Relaxed structures from a DFT study of a free-standing (001) film of 6 cation layers cut from β (C2/m) Ga2O3; indexed on a 12.2 × 3.0 × 5.8 Å cell, 2×1 cell, with 2 HCl taken up on each face per 37 Å² cell

They can include metastable forms, forms that only their symmetry keeps from distorting, and reference structures, such as a clean host or a free molecule. Many lattices were held, and may come from another functional. Learned potentials proposed many of the starting structures, and made any amorphous part.

A film (4 Cl, 24 Ga, 4 H and 36 O atoms), relaxed in r2SCAN+rVV10:
68
Lattice="6.0842 0 0 1.521 6.1232 0 0 0 32.7" pbc="T T F"
Cl 1.534 1.505 6.999
Cl 4.576 1.505 6.999
H 3.055 3.206 7.776
H 6.097 3.206 7.776
O 3.055 3.821 8.525
O 6.097 3.821 8.525
Ga 1.533 0.769 9.026
Ga 4.575 0.769 9.026
O 1.533 5.934 9.369
O 4.575 5.934 9.369
Ga 1.534 4.034 9.684
Ga 4.576 4.034 9.684
O 1.533 2.132 10.339
O 4.575 2.132 10.339
O 3.055 4.192 11.067
O 6.097 4.192 11.067
Ga 3.054 2.294 11.744
Ga 6.097 2.294 11.744
O 3.055 0.392 12.099
O 6.097 0.392 12.099
Ga 3.055 5.518 12.385
Ga 6.097 5.518 12.385
O 1.533 2.664 12.904
O 4.575 2.664 12.904
O 3.053 5.029 14.153
O 6.095 5.029 14.153
Ga 1.533 2.184 14.678
Ga 4.575 2.184 14.678
O 3.054 1.186 14.97
O 6.096 1.186 14.97
Ga 1.532 5.401 15.31
Ga 4.574 5.401 15.31
O 1.533 3.509 15.997
O 4.575 3.509 15.997
O 3.054 5.569 16.704
O 6.096 5.569 16.704
Ga 3.054 3.677 17.392
Ga 6.096 3.677 17.392
O 3.053 1.769 17.732
O 6.095 1.769 17.732
Ga 1.532 0.771 18.023
Ga 4.574 0.771 18.023
O 1.533 4.05 18.548
O 4.575 4.05 18.548
O 1.532 0.292 19.797
O 4.574 0.292 19.797
Ga 1.533 3.563 20.317
Ga 4.575 3.563 20.317
O 3.054 2.565 20.601
O 6.096 2.565 20.601
Ga 3.053 0.663 20.956
Ga 6.096 0.663 20.956
O 1.532 4.89 21.634
O 4.574 4.89 21.634
O 1.533 0.826 22.362
O 4.575 0.826 22.362
Ga 3.054 5.048 23.017
Ga 6.096 5.048 23.017
O 3.055 3.148 23.331
O 6.097 3.148 23.331
Ga 1.534 2.19 23.675
Ga 4.576 2.19 23.675
O 1.533 5.259 24.176
O 4.575 5.259 24.176
H 1.533 5.875 24.925
H 4.575 5.875 24.925
Cl 1.533 1.453 25.701
Cl 4.575 1.453 25.701
